Relaxed structures: Fm-3m LaSe(100) on Im-3m Fe(100)

2 cells of LaSe(100) on 5 of Fe(100), with [010] along [02-1]; the film is strained by +4.9% and +4.9% in the plane and −1.7% along its normal. The learned potential PET-MAD placed the film on the substrate, for up to three pairs of terminations. DFT then relaxed up to 6 Å on each side of the interface, with the rest of the substrate held and the rest of the film rigid, and the same atoms of each slab alone.

The interface (45 Fe, 8 La and 8 Se atoms), relaxed in r2SCAN+rVV10:
61
Lattice="2.855 5.7099 0 -5.7099 2.855 0 0 0 35.84" pbc="T T F"
Fe 0 0 6.557
Fe -2.855 2.855 6.557
Fe 0 2.855 6.557
Fe -2.855 5.71 6.557
Fe 0 5.71 6.557
Fe -1.427 1.427 7.985
Fe -4.282 4.282 7.985
Fe -1.428 4.282 7.985
Fe 1.427 4.282 7.985
Fe -1.427 7.137 7.985
Fe 0 0 9.412
Fe -2.855 2.855 9.412
Fe 0 2.855 9.412
Fe -2.855 5.71 9.412
Fe 0 5.71 9.412
Fe -1.427 1.427 10.839
Fe -4.282 4.282 10.839
Fe -1.428 4.282 10.839
Fe 1.427 4.282 10.839
Fe -1.427 7.137 10.839
Fe 0 0 12.267
Fe -2.855 2.855 12.267
Fe 0 2.855 12.267
Fe -2.855 5.71 12.267
Fe 0 5.71 12.267
Fe -1.43 1.429 13.682
Fe -4.281 4.285 13.682
Fe -1.427 4.282 13.696
Fe 1.426 4.279 13.682
Fe -1.424 7.135 13.682
Fe 0 -0.001 15.079
Fe -2.839 2.861 15.125
Fe -0.006 2.871 15.124
Fe -2.848 5.693 15.125
Fe -0.016 5.703 15.125
Fe -1.413 1.457 16.512
Fe -4.251 4.268 16.513
Fe 1.397 4.295 16.513
Fe -1.441 7.105 16.513
Fe -1.426 4.281 16.674
Fe -2.855 8.564 17.813
Fe -3.003 2.726 17.986
Fe 0.128 2.708 17.985
Fe 0.148 5.841 17.986
Fe -2.985 5.856 17.985
La -2.853 8.563 20.12
La -1.425 4.281 20.229
Se -2.853 1.426 20.301
Se -4.281 5.708 20.3
Se -2.851 8.561 23.218
Se -1.422 4.278 23.28
La -4.278 5.706 23.324
La 0.004 7.133 23.324
La -1.42 4.277 26.316
Se -4.279 5.705 26.283
Se 0.003 7.133 26.283
La -2.847 8.559 26.316
La -4.277 5.7 29.132
La 0.006 7.127 29.132
Se -1.417 4.274 29.398
Se -2.845 8.556 29.398

The strained slab of Fm-3m LaSe(100) alone (8 La and 8 Se atoms), relaxed in r2SCAN+rVV10:
16
Lattice="2.855 5.7099 0 -5.7099 2.855 0 0 0 22.4" pbc="T T F"
Se -2.834 1.418 6.613
Se -4.262 5.7 6.613
La -1.411 4.271 6.882
La -2.838 8.553 6.882
Se -5.696 2.848 9.732
Se -1.414 4.276 9.732
La -4.267 5.701 9.7
La 0.015 7.128 9.7
La -5.694 2.847 12.705
La -1.411 4.274 12.705
Se -4.27 5.703 12.672
Se 0.012 7.13 12.672
La -4.268 5.697 15.521
La 0.015 7.124 15.521
Se -1.409 4.271 15.787
Se -2.836 8.553 15.787
